Relaxed structures: Fm-3m Pd(100) on Fd-3m ZnGa2O4(100)

9 cells of Pd(100) on 2 of ZnGa2O4(100), with [01-1] along [001]; the film is strained by +0.7% and +0.7% in the plane and −1.0% along its normal. The learned potential PET-MAD placed the film on the substrate, for up to three pairs of terminations. DFT then relaxed up to 6 Å on each side of the interface, with the rest of the substrate held and the rest of the film rigid, and the same atoms of each slab alone.

The interface (Ga36O72Pd54Zn18), relaxed in r2SCAN+rVV10:
180
Lattice="5.8848 5.8848 0 -5.8848 5.8848 0 0 0 44.8" pbc="T T F"
O 1.43 2.676 7.233
O 1.43 8.561 7.233
O -1.661 3.878 7.253
O -1.661 9.763 7.253
Ga -0.043 3.439 7.596
Ga -0.043 9.323 7.596
Zn -2.963 2.997 8.289
Zn 2.922 2.997 8.289
O 0.058 4.543 9.342
O 0.058 10.428 9.342
O -0.057 1.24 9.391
O -0.057 7.125 9.391
Ga -1.454 5.833 9.539
Ga 4.431 5.833 9.539
O -2.935 7.192 9.515
O 2.95 7.193 9.515
O -2.989 4.616 9.597
O 2.896 4.616 9.597
Ga -4.465 5.943 9.594
Ga 1.42 5.943 9.594
Zn 0.006 2.873 10.52
Zn 0.006 8.758 10.52
O -4.28 5.912 11.527
O -1.612 5.873 11.499
O 1.605 5.912 11.527
O 4.273 5.873 11.499
O -1.606 2.945 11.646
O 1.61 2.937 11.649
Ga -2.958 4.418 11.57
Ga 2.927 4.418 11.57
Ga -2.921 7.365 11.552
Ga 2.963 7.365 11.552
O -1.606 8.83 11.646
O 1.61 8.822 11.649
Zn -0.013 5.886 12.635
Zn 5.872 5.886 12.635
O -2.942 4.279 13.547
O 2.942 4.279 13.547
O -2.942 7.49 13.547
O 2.942 7.49 13.547
Ga -1.471 2.942 13.642
Ga 1.471 2.942 13.642
Ga -1.471 8.827 13.642
Ga 1.471 8.827 13.642
O 0 1.605 13.737
O 0 4.279 13.737
O 0 7.49 13.737
O 0 10.164 13.737
Zn -2.942 5.885 14.682
Zn 2.942 5.885 14.682
O -1.337 2.942 15.627
O 1.337 2.942 15.627
O -1.337 8.827 15.627
O 1.337 8.827 15.627
Ga 0 1.471 15.722
Ga 0 4.414 15.722
Ga 0 7.356 15.722
Ga 0 10.298 15.722
O -4.548 5.885 15.817
O -1.337 5.885 15.817
O 1.337 5.885 15.817
O 4.548 5.885 15.817
Zn -2.942 2.942 16.763
Zn 2.942 2.942 16.763
O 0 1.337 17.708
O 0 4.548 17.708
O 0 7.222 17.708
O 0 10.433 17.708
Ga -4.414 5.885 17.803
Ga -1.471 5.885 17.803
Ga 1.471 5.885 17.803
Ga 4.414 5.885 17.803
O -2.942 4.548 17.898
O 2.942 4.548 17.898
O -2.942 7.222 17.898
O 2.942 7.222 17.898
Zn 0 2.942 18.843
Zn 0 8.827 18.843
O -4.279 5.885 19.788
O -1.605 5.885 19.788
O 1.605 5.885 19.788
O 4.279 5.885 19.788
Ga -2.942 4.414 19.883
Ga 2.942 4.414 19.883
Ga -2.942 7.356 19.883
Ga 2.942 7.356 19.883
O -1.605 2.942 19.978
O 1.605 2.942 19.978
O -1.605 8.827 19.978
O 1.606 8.827 19.978
Zn 0.001 0 20.919
Zn 0.002 5.885 20.901
Ga -1.469 2.985 21.946
O -2.949 4.308 21.893
O 2.937 4.251 21.868
O -2.949 7.463 21.893
O 2.937 7.518 21.868
Ga -1.469 8.785 21.946
O 0.008 1.638 22.001
Ga 1.479 2.928 21.971
O 0.044 4.293 22.031
O 0.045 7.477 22.031
Ga 1.479 8.842 21.971
O 0.008 10.132 22.001
Zn 2.925 5.885 22.958
Zn -2.911 5.885 23.15
Ga -0.127 1.448 23.947
O -1.319 3.009 23.913
O 4.594 5.885 23.894
O -1.319 8.762 23.914
Ga -0.127 10.322 23.946
O 1.251 2.924 24.007
Ga 0.002 4.46 23.989
Ga 0.002 7.31 23.989
O 1.251 8.847 24.006
O -1.211 5.885 24.124
O -4.657 5.885 24.25
O 1.394 5.885 24.291
Zn -2.956 3.06 25.103
Zn -2.956 8.711 25.104
O 3.543 4.402 25.937
O 3.543 7.37 25.938
Ga 2.484 5.886 25.967
Ga -4.346 5.886 26.198
O -3.092 4.519 26.295
O -3.092 7.253 26.296
Pd -1.934 5.89 27.812
Pd -0.185 3.944 27.931
Pd 5.689 5.89 27.903
Pd -0.186 7.836 27.932
Pd 1.677 2.053 27.975
Pd 3.73 3.943 27.957
Pd 3.73 7.836 27.957
Pd 1.676 9.726 27.977
Pd 1.631 5.89 28.144
Pd -0.195 1.97 29.892
Pd -2.167 3.914 29.872
Pd -4.084 5.89 29.868
Pd 3.737 5.89 29.93
Pd -2.167 7.865 29.873
Pd -0.194 9.81 29.892
Pd 1.745 3.917 29.961
Pd -0.279 5.89 29.981
Pd 1.745 7.863 29.962
Pd 1.755 1.958 31.835
Pd -0.225 3.916 31.842
Pd 3.725 3.929 31.832
Pd 1.74 5.89 31.849
Pd 5.695 5.89 31.824
Pd -0.224 7.863 31.842
Pd 3.725 7.85 31.833
Pd 1.755 9.822 31.835
Pd -2.194 5.89 31.853
Pd -0.213 1.966 33.747
Pd -2.174 3.928 33.747
Pd 1.749 3.928 33.747
Pd -4.136 5.89 33.747
Pd -0.213 5.89 33.747
Pd 3.711 5.89 33.747
Pd -2.174 7.851 33.747
Pd 1.749 7.851 33.747
Pd -0.213 9.813 33.747
Pd 1.749 1.966 35.657
Pd -0.213 3.928 35.657
Pd 3.711 3.928 35.657
Pd -2.174 5.889 35.657
Pd 1.749 5.889 35.657
Pd 5.672 5.889 35.657
Pd -0.213 7.851 35.657
Pd 3.71 7.851 35.657
Pd 1.749 9.812 35.657
Pd -0.213 1.966 37.555
Pd -2.175 3.927 37.555
Pd 1.749 3.927 37.555
Pd -4.136 5.889 37.555
Pd -0.213 5.889 37.555
Pd 3.71 5.889 37.555
Pd -2.175 7.85 37.555
Pd 1.749 7.85 37.555
Pd -0.213 9.812 37.555

The strained slab of Fm-3m Pd(100) alone (Pd54), relaxed in r2SCAN+rVV10:
54
Lattice="5.8848 5.8848 0 -5.8848 5.8848 0 0 0 23.04" pbc="T T F"
Pd 1.723 1.969 6.747
Pd -0.24 3.929 6.748
Pd 3.683 3.931 6.747
Pd -2.201 5.891 6.747
Pd 1.72 5.891 6.746
Pd 5.646 5.891 6.747
Pd -0.24 7.853 6.748
Pd 3.683 7.852 6.747
Pd 1.722 9.814 6.747
Pd -0.24 1.968 8.658
Pd -2.202 3.929 8.657
Pd 1.721 3.93 8.658
Pd -4.162 5.891 8.657
Pd -0.24 5.891 8.658
Pd 3.683 5.891 8.657
Pd -2.202 7.853 8.657
Pd 1.721 7.852 8.657
Pd -0.24 9.815 8.658
Pd 1.722 1.968 10.566
Pd -0.241 3.929 10.566
Pd 3.683 3.93 10.566
Pd -2.202 5.891 10.566
Pd 1.721 5.891 10.566
Pd 5.645 5.891 10.566
Pd -0.241 7.853 10.566
Pd 3.683 7.852 10.566
Pd 1.722 9.814 10.566
Pd -0.24 1.967 12.477
Pd -2.202 3.929 12.477
Pd 1.721 3.929 12.477
Pd -4.163 5.89 12.477
Pd -0.24 5.89 12.477
Pd 3.683 5.89 12.477
Pd -2.202 7.852 12.477
Pd 1.721 7.852 12.477
Pd -0.24 9.813 12.477
Pd 1.721 1.967 14.386
Pd -0.24 3.928 14.386
Pd 3.683 3.928 14.386
Pd -2.202 5.89 14.386
Pd 1.721 5.89 14.386
Pd 5.644 5.89 14.386
Pd -0.24 7.851 14.386
Pd 3.683 7.851 14.386
Pd 1.721 9.813 14.386
Pd -0.241 1.966 16.284
Pd -2.202 3.928 16.284
Pd 1.721 3.928 16.284
Pd -4.164 5.889 16.284
Pd -0.241 5.889 16.284
Pd 3.682 5.889 16.284
Pd -2.202 7.851 16.284
Pd 1.721 7.851 16.284
Pd -0.241 9.812 16.284
